Relaxed structures from a DFT study of these cases:
- tetrakis(dimethylamido)hafnium adsorbed on a full inhibitor layer of acetic acid (bound by AcOH + OH* → C2H3O2* + H2O; 5.7 per nm²) on wurtzite CoO(0001) with 5.7 bridging OH per nm² (a model of cobalt's native oxide)
- the reaction [C2H3O2]* + Hf(NMe2)4 → NMe2* + [C2H3O2]Hf(NMe2)3* (Hf(NMe2)4 = tetrakis(dimethylamido)hafnium) at a full inhibitor layer of acetic acid (bound by AcOH + OH* → C2H3O2* + H2O; 5.7 per nm²) on wurtzite CoO(0001) with 5.7 bridging OH per nm² (a model of cobalt's native oxide)
- tetrakis(dimethylamido)hafnium adsorbed on a full inhibitor layer of acetic acid (bound by AcOH + OH* → C2H3O2* + H2O; 5.7 per nm²), less one molecule per cell, on wurtzite CoO(0001) with 5.7 bridging OH per nm² (a model of cobalt's native oxide)
- the reaction O-H* + Hf(NMe2)4 → O-Hf(NMe2)3* + HNMe2 (Hf(NMe2)4 = tetrakis(dimethylamido)hafnium) at a full inhibitor layer of acetic acid (bound by AcOH + OH* → C2H3O2* + H2O; 5.7 per nm²), less one molecule per cell, on wurtzite CoO(0001) with 5.7 bridging OH per nm² (a model of cobalt's native oxide)
- the reaction [C2H3O2]* + Hf(NMe2)4 → NMe2* + [C2H3O2]Hf(NMe2)3* (Hf(NMe2)4 = tetrakis(dimethylamido)hafnium) at a full inhibitor layer of acetic acid (bound by AcOH + OH* → C2H3O2* + H2O; 5.7 per nm²), less one molecule per cell, on wurtzite CoO(0001) with 5.7 bridging OH per nm² (a model of cobalt's native oxide)

They can include metastable forms and reference structures, such as a clean host or a free molecule. Learned potentials proposed many of the starting structures, and made any amorphous part.

A slab (C14Co48H30O63), relaxed in r2SCAN+rVV10 with the first 40 atoms held:
155
Lattice="12.7368 0 0 -6.3684 11.0304 0 0 0 25" pbc="T T F"
H 1.754 0.906 6.001
H 8.122 0.905 6.001
H 0.161 3.662 6
H 6.529 3.664 6.001
H -1.429 6.42 6.001
H 4.937 6.42 6.001
H -3.023 9.176 6.001
H 3.343 9.177 6.001
O 1.616 0.841 6.953
O 7.983 0.842 6.953
O 4.662 0.851 7.036
O 11.029 0.853 7.035
O 0.023 3.599 6.952
O 3.07 3.609 7.035
O 6.391 3.6 6.953
O 9.437 3.61 7.036
O -1.568 6.356 6.953
O 1.477 6.366 7.035
O 4.799 6.357 6.953
O 7.845 6.368 7.035
O -3.161 9.113 6.953
O -0.115 9.124 7.035
O 3.206 9.114 6.953
O 6.253 9.125 7.036
Co -0.131 1.685 7.573
Co 6.237 1.686 7.574
Co -1.722 4.443 7.574
Co 4.645 4.444 7.574
Co -3.314 7.199 7.574
Co 3.053 7.201 7.574
Co -4.906 9.958 7.574
Co 1.461 9.959 7.574
Co 3.227 1.888 7.74
Co 9.595 1.89 7.74
Co 1.635 4.645 7.739
Co 8.002 4.647 7.74
Co 0.044 7.403 7.741
Co 6.411 7.405 7.739
Co -1.549 10.16 7.74
Co 4.818 10.162 7.739
O -0.057 1.842 9.537
O 6.34 1.778 9.52
O -1.674 4.594 9.535
O 4.723 4.609 9.536
O 3.125 7.344 9.539
O -3.24 7.358 9.531
O -4.755 10.144 9.522
O 1.595 10.094 9.514
O 9.54 1.847 9.695
O 3.183 1.851 9.696
O 1.581 4.563 9.698
O 7.897 4.585 9.668
O -0.023 7.314 9.674
O 6.29 7.352 9.677
O -1.631 10.077 9.683
O 4.769 10.148 9.681
Co 1.536 0.943 10.212
Co 7.927 0.885 10.214
Co 6.281 3.622 10.172
Co -0.086 3.679 10.2
Co -1.671 6.425 10.21
Co 0.01 9.186 10.238
Co 3.166 9.176 10.208
Co 6.396 9.23 10.235
Co 4.773 0.899 10.32
Co 9.493 3.698 10.341
Co 1.575 6.418 10.336
Co 4.682 6.42 10.265
Co 7.915 6.447 10.27
Co -3.242 9.163 10.282
Co 11.132 0.952 10.383
Co 3.194 3.689 10.378
O 6.297 3.433 12.076
O -0.103 3.699 12.149
O 3.297 9.157 12.147
O 7.995 0.772 12.151
O 1.526 0.966 12.158
O -1.606 6.435 12.152
O 4.683 6.403 12.232
O 7.867 6.442 12.209
O -3.2 9.083 12.246
O 0.051 9.193 12.177
O 6.455 9.257 12.171
O 4.724 0.832 12.279
O 9.387 3.723 12.302
O 1.534 6.399 12.304
O 11.079 0.952 12.365
O 3.24 3.701 12.363
Co 6.405 1.667 12.822
Co -1.677 4.616 12.813
Co 6.271 7.411 12.787
Co 1.692 10 12.838
Co -4.702 10.173 12.844
Co 3.146 1.814 12.885
Co -0.026 1.895 12.892
Co 9.433 1.86 12.916
Co 1.536 4.529 12.863
Co 4.905 4.576 12.915
Co 7.728 4.591 12.87
Co -3.221 7.245 12.883
Co -0.05 7.376 12.876
Co 3.134 7.368 12.889
Co -1.577 10.009 12.861
Co 4.848 10.099 12.877
O 6.337 4.877 14.226
O 6.723 1.535 14.738
O -1.975 4.796 14.74
O -3.313 6.61 14.748
O 6.184 7.762 14.72
O 3.036 1.385 14.785
O 8.942 1.927 14.809
O 0.079 2.288 14.802
O 1.234 4.225 14.763
H 6.347 5.673 14.773
O -0.384 7.647 14.79
O 2.873 7.701 14.799
O -1.51 9.6 14.773
O 1.893 9.731 14.767
O 5.17 9.772 14.79
O -4.462 10.463 14.762
C 2.499 0.388 15.344
C 7.824 1.665 15.342
C 0.57 3.321 15.344
C -2.758 5.612 15.3
C -1.002 8.598 15.349
C 5.792 8.81 15.318
C 2.397 8.73 15.356
C 2.541 0.338 16.846
C 7.789 1.538 16.84
C 0.381 3.48 16.827
C -3.061 5.357 16.751
C -1.193 8.517 16.839
C 6.097 8.881 16.787
H 9.373 4.315 16.865
H 7.166 8.716 16.921
C 2.457 8.796 16.856
H -2.228 8.218 17.023
H 7.027 0.818 17.132
H 0.244 4.533 17.064
H 8.898 6.024 17.115
H 3.324 9.404 17.126
H 1.55 0.602 17.224
H 3.276 1.038 17.234
H 8.767 1.256 17.225
H -0.464 2.887 17.171
H 1.573 9.293 17.249
H 5.812 9.845 17.2
H -3.606 10.355 17.176
H 7.509 2.508 17.26
H 1.29 3.14 17.328
H -2.15 5.494 17.336
H -0.526 7.78 17.281
H 2.572 7.803 17.284
H 5.569 8.077 17.304
H -1.046 9.497 17.291

A slab (C22Co48H54HfN4O63), relaxed in r2SCAN+rVV10 with the first 40 atoms held:
192
Lattice="12.7368 0 0 -6.3684 11.0304 0 0 0 30" pbc="T T F"
H 1.754 0.906 6
H 8.122 0.905 6.001
H 0.161 3.662 6
H 6.529 3.664 6.001
H -1.429 6.42 6.001
H 4.937 6.42 6
H -3.023 9.176 6.001
H 3.343 9.177 6.001
O 1.616 0.841 6.953
O 7.983 0.842 6.953
O 4.662 0.851 7.036
O 11.029 0.853 7.035
O 0.023 3.599 6.952
O 3.07 3.609 7.035
O 6.391 3.6 6.953
O 9.437 3.61 7.036
O -1.568 6.356 6.953
O 1.477 6.366 7.035
O 4.799 6.357 6.953
O 7.845 6.368 7.035
O -3.161 9.113 6.953
O -0.115 9.124 7.035
O 3.206 9.114 6.953
O 6.253 9.125 7.036
Co -0.131 1.685 7.573
Co 6.237 1.686 7.574
Co -1.722 4.443 7.574
Co 4.645 4.444 7.575
Co -3.314 7.199 7.574
Co 3.053 7.201 7.575
Co -4.906 9.958 7.574
Co 1.461 9.959 7.574
Co 3.227 1.888 7.74
Co 9.595 1.89 7.74
Co 1.635 4.645 7.739
Co 8.002 4.647 7.74
Co 0.044 7.403 7.741
Co 6.411 7.405 7.74
Co -1.549 10.16 7.74
Co 4.818 10.162 7.739
O -0.04 1.854 9.521
O 6.329 1.874 9.54
O -1.649 4.624 9.522
O -3.238 7.343 9.539
O -4.747 10.125 9.511
O 1.6 10.125 9.503
O 4.718 4.591 9.555
O 3.128 7.299 9.554
O 3.178 1.836 9.68
O 9.519 1.853 9.674
O 1.564 4.577 9.692
O 7.848 4.59 9.699
O 0.014 7.313 9.683
O 6.285 7.318 9.681
O -1.621 10.101 9.683
O 4.764 10.109 9.661
Co 1.54 0.924 10.193
Co 7.891 0.916 10.196
Co -0.081 3.684 10.213
Co 9.505 3.72 10.244
Co -1.645 6.448 10.221
Co 3.149 9.147 10.174
Co 0.025 9.193 10.213
Co 6.4 9.202 10.199
Co 4.783 0.931 10.31
Co 11.133 0.936 10.276
Co 6.235 3.662 10.347
Co 4.686 6.387 10.321
Co 7.914 6.458 10.301
Co -3.226 9.161 10.266
Co 3.168 3.679 10.358
Co 1.584 6.4 10.41
O 7.939 0.832 12.13
O 1.539 0.916 12.125
O 3.257 9.13 12.102
O 0.068 9.211 12.143
O 6.456 9.245 12.124
O 11.045 0.905 12.222
O -0.14 3.652 12.154
O 9.442 3.749 12.209
O -1.57 6.461 12.163
O -3.161 9.084 12.222
O 4.799 0.921 12.27
O 3.128 3.635 12.303
O 6.203 3.638 12.334
O 4.733 6.366 12.289
O 7.88 6.491 12.28
O 1.541 6.343 12.396
Co 7.802 4.628 12.69
Co -0.057 1.81 12.794
Co 9.465 1.872 12.764
Co -1.66 4.639 12.824
Co 6.255 7.442 12.822
Co 1.695 10.045 12.804
Co -4.697 10.134 12.819
Co -1.556 10.073 12.78
Co 4.823 10.077 12.778
Co 3.144 1.779 12.88
Co 6.425 1.774 12.925
Co -3.167 7.277 12.926
Co 3.167 7.345 12.902
Co -0.017 7.416 12.896
Co 1.484 4.449 12.96
Co 4.603 4.589 13.227
O 3.039 1.23 14.734
O -0.136 1.874 14.722
O 9.194 1.958 14.674
O 1.231 3.648 14.726
H 7.878 5.213 14.69
O 6.22 7.923 14.727
O -1.427 9.844 14.701
O 1.973 9.867 14.726
O 5.196 9.929 14.687
O -4.469 10.319 14.736
O 6.995 1.499 14.79
O -1.741 4.926 14.753
O -2.99 6.798 14.836
O -0.315 7.889 14.783
O 3.113 7.925 14.764
H 6.56 3.969 14.895
O 4.294 4.726 15.025
C 2.457 0.272 15.311
C 8.154 1.587 15.292
C 0.495 2.805 15.307
H 1.948 5.986 15.339
C -0.863 8.898 15.315
C 2.59 8.93 15.318
C 5.805 8.996 15.272
C 7.26 4.623 15.41
C -2.293 5.882 15.369
H 6.117 6.237 15.735
H 7.972 4.018 15.972
H 0.579 5.412 16.275
N 6.532 5.506 16.321
C 1.478 6.033 16.317
H 5.738 2.357 16.537
H 1.151 7.063 16.484
H 8.131 6.846 16.659
C 6.043 9.133 16.744
C 2.416 0.308 16.807
C 8.335 1.305 16.754
C 0.343 2.901 16.795
C -0.894 8.999 16.815
C 2.719 9.031 16.808
H 9.348 0.954 16.929
C -2.101 5.89 16.86
H 7.1 8.974 16.947
H -0.445 3.631 16.991
Hf 4.248 4.814 17.01
H 3.488 9.767 17.04
H 7.6 0.587 17.105
H -1.036 5.994 17.065
H -1.927 8.868 17.139
H -0.59 10.004 17.109
H 5.735 10.115 17.093
H 1.403 0.115 17.151
H 2.764 1.276 17.156
H 0.03 1.948 17.212
H 1.266 3.262 17.249
C 7.461 6.194 17.223
H 2.999 8.065 17.22
H 1.789 9.382 17.249
H -3.317 10.545 17.202
H 4.906 1.019 17.29
H 8.193 2.232 17.315
H -2.417 4.929 17.269
H -2.643 6.694 17.342
H -0.273 8.249 17.295
H 5.482 8.362 17.277
N 2.387 5.604 17.35
C 5.269 2.042 17.472
H 8.044 5.452 17.767
N 4.223 2.951 17.863
H 6.89 6.768 17.944
H 6.048 1.973 18.251
C 1.751 5.756 18.641
H 0.846 5.132 18.722
N 4.925 5.752 18.819
H 1.428 6.798 18.81
H 3.82 7.534 18.93
H 3.22 1.608 19.163
C 3.674 2.611 19.156
H 6.231 4.129 19.158
H 2.429 5.483 19.449
H 2.903 3.324 19.452
C 4.598 6.994 19.469
C 5.888 5.05 19.64
H 5.472 7.67 19.566
H 4.449 2.608 19.938
H 6.784 5.658 19.863
H 4.233 6.837 20.5
H 5.463 4.771 20.618

A slab (C20Co48H47HfN3O63), relaxed in r2SCAN+rVV10 with the first 40 atoms held:
182
Lattice="12.7368 0 0 -6.3684 11.0304 0 0 0 30" pbc="T T F"
H 1.754 0.906 6
H 8.122 0.905 6.001
H 0.161 3.662 6
H 6.529 3.664 6.001
H -1.429 6.42 6.001
H 4.937 6.42 6
H -3.023 9.176 6.001
H 3.343 9.177 6.001
O 1.616 0.841 6.953
O 7.983 0.842 6.953
O 4.662 0.851 7.036
O 11.029 0.853 7.035
O 0.023 3.599 6.952
O 3.07 3.609 7.035
O 6.391 3.6 6.953
O 9.437 3.61 7.036
O -1.568 6.356 6.953
O 1.477 6.366 7.035
O 4.799 6.357 6.953
O 7.845 6.368 7.035
O -3.161 9.113 6.953
O -0.115 9.124 7.035
O 3.206 9.114 6.953
O 6.253 9.125 7.036
Co -0.131 1.685 7.573
Co 6.237 1.686 7.574
Co -1.722 4.443 7.574
Co 4.645 4.444 7.575
Co -3.314 7.199 7.574
Co 3.053 7.201 7.575
Co -4.906 9.958 7.574
Co 1.461 9.959 7.574
Co 3.227 1.888 7.74
Co 9.595 1.89 7.74
Co 1.635 4.645 7.739
Co 8.002 4.647 7.74
Co 0.044 7.403 7.741
Co 6.411 7.405 7.74
Co -1.549 10.16 7.74
Co 4.818 10.162 7.739
O -0.056 1.849 9.532
O 6.329 1.846 9.539
O -1.648 4.625 9.521
O 4.706 4.591 9.546
O -3.231 7.348 9.535
O -4.76 10.127 9.513
O 1.611 10.119 9.511
O 3.114 7.324 9.552
O 3.173 1.816 9.679
O 9.538 1.824 9.684
O 1.544 4.59 9.685
O 7.879 4.581 9.694
O 0.002 7.319 9.678
O 6.28 7.317 9.679
O -1.613 10.114 9.683
O 4.761 10.115 9.668
Co 1.527 0.925 10.205
Co 7.9 0.908 10.212
Co -0.087 3.681 10.223
Co 9.528 3.69 10.247
Co -1.644 6.445 10.226
Co -3.223 9.173 10.242
Co 0.026 9.195 10.212
Co 3.159 9.157 10.222
Co 6.389 9.204 10.209
Co 4.777 0.933 10.343
Co 11.143 0.922 10.343
Co 3.142 3.669 10.316
Co 6.246 3.655 10.272
Co 4.664 6.397 10.296
Co 7.919 6.458 10.274
Co 1.575 6.415 10.407
O 1.516 0.913 12.14
O 0.063 9.207 12.142
O 6.449 9.217 12.135
O 7.923 0.85 12.152
O 6.241 3.642 12.247
O -0.137 3.678 12.163
O 9.483 3.698 12.212
O -1.563 6.462 12.167
O 7.888 6.463 12.248
O -3.151 9.1 12.193
O 3.287 9.144 12.157
O 4.779 0.934 12.31
O 11.088 0.881 12.305
O 3.052 3.602 12.25
O 4.676 6.357 12.258
O 1.536 6.377 12.383
Co 7.845 4.6 12.613
Co 9.478 1.83 12.82
Co -0.039 1.854 12.838
Co 6.242 7.389 12.766
Co 1.683 10.049 12.79
Co -4.698 10.118 12.79
Co -1.554 10.073 12.792
Co 3.114 1.774 12.922
Co 6.41 1.804 12.94
Co -1.661 4.651 12.852
Co -3.176 7.29 12.877
Co -0.023 7.423 12.927
Co 4.863 10.052 12.899
Co 1.481 4.492 12.966
Co 4.62 4.521 13.018
Co 3.145 7.356 12.957
O 9.209 1.971 14.725
O 6.138 7.715 14.665
O -1.368 9.839 14.705
O 1.983 9.959 14.707
O -4.478 10.317 14.702
O 2.88 1.309 14.798
O 6.96 1.904 14.813
O -0.046 2.149 14.754
O 1.114 4.079 14.84
O 4.264 4.392 14.813
O -1.871 4.972 14.767
O -3.033 6.901 14.785
O -0.254 7.882 14.831
O 2.922 7.914 14.826
O 5.264 9.783 14.81
H 6.833 5.087 15.006
C 2.287 0.321 15.318
C 8.111 1.906 15.346
C 5.819 8.758 15.304
C -0.788 8.914 15.337
C 2.58 9.022 15.323
C 0.446 3.142 15.367
C -2.403 5.96 15.35
H 8.177 4.514 16.031
C 7.311 5.197 15.989
H 7.69 6.223 16.04
H 1.515 5.84 16.409
H 5.335 1.579 16.684
Hf 4.377 4.5 16.708
C 1.987 0.374 16.784
C 8.178 1.847 16.842
C 0.227 3.212 16.849
C -2.262 6.011 16.845
C 6.142 8.716 16.77
C -0.76 9.085 16.83
C 2.906 9.301 16.761
H 3.511 10.208 16.791
H 0.903 0.345 16.896
H 7.228 8.651 16.862
N 6.36 4.905 17.037
H -0.295 4.138 17.078
H -1.221 6.248 17.076
H -0.351 10.069 17.059
H 7.828 0.866 17.166
H 2.393 1.281 17.221
H 9.2 2.002 17.182
H -0.356 2.362 17.193
H 5.721 7.8 17.194
H 3.441 8.467 17.203
H -1.787 9.076 17.2
H 7.5 2.588 17.263
H -2.485 5.034 17.272
H -2.911 6.769 17.277
H -0.185 8.305 17.321
H 1.99 9.497 17.318
H 5.778 9.591 17.3
H -3.978 10.519 17.277
H 1.192 3.244 17.359
C 1.798 6.177 17.407
H 1.632 7.259 17.454
C 4.915 1.622 17.692
N 3.168 5.831 17.711
H 4.341 0.697 17.849
N 4.095 2.801 17.87
H 1.106 5.722 18.138
C 6.976 5.009 18.341
H 5.746 1.595 18.418
H 7.904 4.419 18.403
H 7.248 6.048 18.596
C 3.542 6.308 19.025
H 6.305 4.635 19.12
H 3.483 7.406 19.103
C 3.462 2.786 19.17
H 2.833 1.889 19.309
H 2.824 3.661 19.304
H 4.568 6.023 19.275
H 2.885 5.904 19.813
H 4.198 2.773 19.994

A slab (C22Co48H54HfN4O63), relaxed in r2SCAN+rVV10 with the first 40 atoms held:
192
Lattice="12.7368 0 0 -6.3684 11.0304 0 0 0 30" pbc="T T F"
H 1.754 0.906 6
H 8.122 0.905 6.001
H 0.161 3.662 6
H 6.529 3.664 6.001
H -1.429 6.42 6.001
H 4.937 6.42 6
H -3.023 9.176 6.001
H 3.343 9.177 6.001
O 1.616 0.841 6.953
O 7.983 0.842 6.953
O 4.662 0.851 7.036
O 11.029 0.853 7.035
O 0.023 3.599 6.952
O 3.07 3.609 7.035
O 6.391 3.6 6.953
O 9.437 3.61 7.036
O -1.568 6.356 6.953
O 1.477 6.366 7.035
O 4.799 6.357 6.953
O 7.845 6.368 7.035
O -3.161 9.113 6.953
O -0.115 9.124 7.035
O 3.206 9.114 6.953
O 6.253 9.125 7.036
Co -0.131 1.685 7.573
Co 6.237 1.686 7.574
Co -1.722 4.443 7.574
Co 4.645 4.444 7.575
Co -3.314 7.199 7.574
Co 3.053 7.201 7.575
Co -4.906 9.958 7.574
Co 1.461 9.959 7.574
Co 3.227 1.888 7.74
Co 9.595 1.89 7.74
Co 1.635 4.645 7.739
Co 8.002 4.647 7.74
Co 0.044 7.403 7.741
Co 6.411 7.405 7.74
Co -1.549 10.16 7.74
Co 4.818 10.162 7.739
O -0.097 1.858 9.536
O 6.308 1.884 9.536
O -1.631 4.67 9.512
O 3.196 7.285 9.536
O 1.574 10.048 9.508
O -4.821 10.139 9.522
O 4.739 4.596 9.567
O -3.266 7.341 9.553
O 9.5 1.814 9.656
O 3.114 1.856 9.68
O 1.557 4.514 9.675
O 7.866 4.608 9.676
O -0.02 7.326 9.674
O 6.361 7.329 9.709
O -1.649 10.072 9.68
O 4.736 10.102 9.68
Co 7.874 0.863 10.109
Co 1.48 0.93 10.211
Co 4.729 0.922 10.213
Co -0.113 3.684 10.225
Co 9.514 3.711 10.16
Co 1.591 6.383 10.235
Co 3.141 9.117 10.201
Co 11.096 0.922 10.325
Co 6.291 3.693 10.344
Co 4.761 6.399 10.329
Co -1.675 6.475 10.266
Co -3.293 9.165 10.252
Co -0.015 9.183 10.278
Co 6.362 9.199 10.289
Co 3.185 3.696 10.367
Co 7.949 6.417 10.442
O 7.86 0.696 12.028
O 9.591 3.64 12.066
O 3.18 8.999 12.142
O 4.66 0.89 12.177
O 1.466 0.971 12.154
O -0.138 3.712 12.187
O 1.564 6.291 12.171
O -1.604 6.547 12.221
O -3.326 9.168 12.197
O -0.017 9.176 12.223
O 6.345 9.262 12.231
O 11.015 0.907 12.287
O 6.368 3.626 12.319
O 3.223 3.735 12.344
O 4.846 6.381 12.321
O 7.956 6.327 12.391
Co 6.333 1.735 12.562
Co 9.341 1.821 12.714
Co -1.702 4.69 12.745
Co -0.118 1.873 12.832
Co 3.085 1.85 12.816
Co 3.16 7.191 12.843
Co 0.062 7.332 12.84
Co 1.645 9.969 12.838
Co -1.681 10.055 12.756
Co 4.684 10.062 12.808
Co 1.516 4.489 12.905
Co 6.414 7.391 12.906
Co -4.825 10.205 12.95
Co -3.22 7.381 13.037
Co 4.846 4.583 13.13
Co 8.072 4.364 13.181
H 6.792 1.031 14.192
N 8.393 2.51 14.305
O 9.691 5.26 14.266
O 6.856 8.231 14.617
O 0.504 7.337 14.741
O -1.497 9.931 14.689
O 4.31 10.073 14.729
O 3.037 1.747 14.756
C 7.17 1.895 14.806
O -0.006 2.226 14.76
O 1.025 4.233 14.812
O 2.737 6.99 14.751
O -2.644 8.003 14.85
O 2.061 10.069 14.76
O -4.334 10.766 14.775
H 6.362 2.608 14.985
H 10.325 2.978 15.014
O 4.95 4.749 15.099
C 2.512 0.756 15.343
C 0.388 3.279 15.344
H 4.211 5.357 15.277
C 1.61 7.14 15.32
C -1.974 8.956 15.337
C 3.196 10.072 15.322
C 9.395 2.533 15.372
C 9.159 5.37 15.432
O 7.913 5.255 15.542
H 7.335 1.359 15.743
H 9.64 1.519 15.709
C 6.441 8.162 15.81
H 6.273 10.25 16.165
H 9.05 3.086 16.25
H -1.646 5.564 16.29
O 5.894 7.146 16.304
C -2.686 5.596 16.604
H 4.695 2.458 16.696
C 6.632 9.364 16.684
C 2.465 0.8 16.846
C 0.062 3.376 16.811
C 1.595 7.12 16.815
C -1.696 8.925 16.816
H -5.037 9.494 16.843
C 3.239 10.074 16.826
H 3.083 3.899 16.937
H 5.837 1.171 17.045
H -0.905 2.914 17.009
Hf 6.065 5.101 17.008
H -2.9 6.576 17.018
H -1.062 8.063 17.025
H -1.186 9.833 17.133
H 1.449 0.61 17.185
H 2.814 1.755 17.22
H 0.075 4.407 17.151
H 0.821 6.438 17.164
H 2.57 6.827 17.196
H 1.331 8.117 17.17
H 3.6 9.099 17.163
H 2.256 10.27 17.249
H 3.955 10.819 17.172
H 3.1 0.011 17.252
C 5.454 2.139 17.411
H 0.817 2.83 17.377
H 9.837 4.863 17.382
H -2.622 8.794 17.378
N 6.499 3.13 17.535
H 6.131 9.224 17.639
H 8.122 7.513 17.7
H 8.031 1.7 17.832
C 3.145 4.358 17.928
N 4.246 5.291 18.001
H 2.188 4.865 18.112
C 7.586 2.589 18.312
H 4.963 1.933 18.377
H 8.376 3.329 18.453
N 7.222 5.839 18.578
H 3.214 3.554 18.682
C 7.967 7.064 18.68
H -3.777 6.905 19.137
C 4.11 6.123 19.18
H 3.137 6.641 19.2
H 4.895 6.879 19.214
H 7.253 2.263 19.312
H 7.453 7.81 19.311
H 6.457 4.378 19.89
C 7.113 5.249 19.9
H 4.163 5.539 20.114
H 8.095 4.935 20.291
H 6.701 5.97 20.623
